Relaxed surfaces of SbPdO4 (Cmmm)

Miller indices refer to the conventional cell with roughly a = 6.5 Å, b = 6.9 Å, c = 3.1 Å. A slab's termination, or an adsorbate's site, needn't be the most stable one. Unless it was free, the lattice is the bulk crystal's, which may come from another functional.

A (010) slab (16 O, 4 Pd and 4 Sb atoms), relaxed in RPBE:
24
Lattice="3.2495 0 0 0 6.6463 0 0 0 27.2002" pbc="T T F"
O 1.625 0 7.158
O 0 2.054 8.248
O 0 4.592 8.248
Sb 0 0 8.344
Pd 1.625 3.323 8.343
O 1.625 0 9.744
O 1.625 3.323 10.727
Pd 1.625 0 11.825
O 0 1.285 11.853
O 0 5.361 11.853
Sb 0 3.323 11.96
O 1.625 3.323 13.314
O 1.625 0 13.886
Sb 0 0 15.241
O 0 2.038 15.347
O 0 4.608 15.347
Pd 1.625 3.323 15.376
O 1.625 0 16.474
O 1.625 3.323 17.457
Pd 1.625 0 18.856
Sb 0 3.323 18.857
O 0 1.269 18.951
O 0 5.377 18.951
O 1.625 3.323 20.042

A (010) slab with OH added as an adsorbate (1 H, 33 O, 8 Pd and 8 Sb atoms), relaxed in RPBE with the first 24 atoms held:
50
Lattice="6.4989 0 0 0 6.6463 0 0 0 27.2002" pbc="T T F"
O 1.625 0 5.908
O 4.874 0 5.908
O 0 2.054 7
O 3.249 2.054 7
O 0 4.592 7
O 3.249 4.592 7
Sb 0 0 7.094
Sb 3.249 0 7.094
Pd 1.625 3.323 7.094
Pd 4.874 3.323 7.094
O 1.625 0 8.494
O 4.874 0 8.494
O 1.625 3.323 9.477
O 4.874 3.323 9.477
Pd 1.625 0 10.575
Pd 4.874 0 10.575
O 0 1.285 10.603
O 3.249 1.285 10.603
O 0 5.361 10.603
O 3.249 5.361 10.603
Sb 0 3.323 10.71
Sb 3.249 3.323 10.71
O 1.625 3.323 12.064
O 4.874 3.323 12.064
O 4.874 6.645 12.645
O 1.625 6.644 12.684
Sb 0 6.644 14.008
Sb 3.25 6.644 14.008
O 0.007 2.031 14.074
O 3.243 2.031 14.074
Pd 1.625 3.321 14.107
Pd 4.874 3.32 14.109
O 0.006 4.612 14.073
O 3.243 4.612 14.073
O 4.874 0.009 15.235
O 1.625 0.011 15.29
O 1.625 3.302 16.173
O 4.874 3.304 16.176
O 0.003 5.366 17.408
O 3.247 5.366 17.408
Pd 1.625 6.643 17.512
Pd 4.874 6.636 17.545
O 3.25 1.272 17.564
O 6.498 1.272 17.564
Sb 0.005 3.324 17.551
Sb 3.245 3.324 17.551
O 4.874 3.339 18.743
O 1.625 3.303 18.753
O 1.625 6.561 19.462
H 1.625 0.855 19.734

A (010) slab with O2H added as an adsorbate (1 H, 34 O, 8 Pd and 8 Sb atoms), relaxed in RPBE with the first 24 atoms held:
51
Lattice="6.4989 0 0 0 6.6463 0 0 0 27.2002" pbc="T T F"
O 1.625 0 5.908
O 4.874 0 5.908
O 0 2.054 7
O 3.249 2.054 7
O 0 4.592 7
O 3.249 4.592 7
Sb 0 0 7.094
Sb 3.249 0 7.094
Pd 1.625 3.323 7.094
Pd 4.874 3.323 7.094
O 1.625 0 8.494
O 4.874 0 8.494
O 1.625 3.323 9.477
O 4.874 3.323 9.477
Pd 1.625 0 10.575
Pd 4.874 0 10.575
O 0 1.285 10.603
O 3.249 1.285 10.603
O 0 5.361 10.603
O 3.249 5.361 10.603
Sb 0 3.323 10.71
Sb 3.249 3.323 10.71
O 1.625 3.323 12.064
O 4.874 3.323 12.064
O 4.876 0.005 12.641
O 1.626 0.005 12.671
Sb 0.003 0.006 14.006
Sb 3.252 0.006 14
O 0.008 2.038 14.08
O 3.245 2.039 14.077
Pd 1.626 3.332 14.109
Pd 4.875 3.33 14.108
O 0.007 4.617 14.07
O 3.246 4.617 14.073
O 4.874 6.631 15.229
O 1.632 6.624 15.269
O 1.627 3.368 16.193
O 4.875 3.36 16.181
O 3.248 1.278 17.419
O 6.493 1.274 17.389
Pd 1.619 0.003 17.554
Sb 0 3.316 17.56
Sb 3.252 3.323 17.55
Pd 4.87 6.642 17.564
O 3.246 5.366 17.705
O 6.498 5.357 17.661
O 1.628 3.236 18.778
O 4.874 3.271 18.755
O 1.417 0.073 19.583
H 1.974 1.787 20.078
O 2.328 0.868 20.23
